Relaxed crystal structures

CeRuSn (C2/m), relaxed in r2SCAN:
{"group": "C2/m", "cell": {"a": 11.83, "b": 4.826, "c": 5.004, "beta": 106.01}, "sites": [["Ce", "4i", 0.1348, 0, 0.3368], ["Ru", "4i", 0.1872, 0, 0.8074], ["Sn", "4i", 0.4141, 0, 0.1744]]}

CeNiSn (Pnma), relaxed in r2SCAN:
{"group": "Pnma", "cell": {"a": 7.575, "b": 4.642, "c": 7.376}, "sites": [["Ce", "4c", 0.0265, 0.25, 0.6934], ["Ni", "4c", 0.3119, 0.25, 0.4258], ["Sn", "4c", 0.1809, 0.25, 0.0974]]}

CeIrGe (Pnma), relaxed in r2SCAN:
{"group": "Pnma", "cell": {"a": 7.109, "b": 4.407, "c": 7.541}, "sites": [["Ce", "4c", -0.016, 0.25, 0.6992], ["Ir", "4c", 0.2125, 0.25, 0.089], ["Ge", "4c", 0.324, 0.25, 0.4166]]}

CeIrAl (Pnma), relaxed in r2SCAN:
{"group": "Pnma", "cell": {"a": 6.887, "b": 4.326, "c": 7.936}, "sites": [["Ce", "4c", -0.0378, 0.25, 0.6804], ["Ir", "4c", 0.2371, 0.25, 0.1185], ["Al", "4c", 0.3671, 0.25, 0.4393]]}

LiCeIr (Pnma), relaxed in r2SCAN:
{"group": "Pnma", "cell": {"a": 6.988, "b": 3.878, "c": 8.572}, "sites": [["Ce", "4c", -0.0474, 0.25, 0.6862], ["Ir", "4c", 0.2711, 0.25, 0.1401], ["Li", "4c", 0.374, 0.25, 0.4498]]}

CeCoZn (Pnma), relaxed in r2SCAN:
{"group": "Pnma", "cell": {"a": 4.562, "b": 4.436, "c": 10.598}, "sites": [["Ce", "4c", 0.9509, 0.25, 0.1212], ["Co", "4c", 0.3857, 0.25, 0.055], ["Zn", "4c", 0.5407, 0.25, 0.8305]]}

CeCoCu (Pnma), relaxed in r2SCAN:
{"group": "Pnma", "cell": {"a": 4.45, "b": 4.24, "c": 10.874}, "sites": [["Ce", "4c", 0.9732, 0.25, 0.1279], ["Co", "4c", 0.3914, 0.25, 0.0456], ["Cu", "4c", 0.5199, 0.25, 0.826]]}
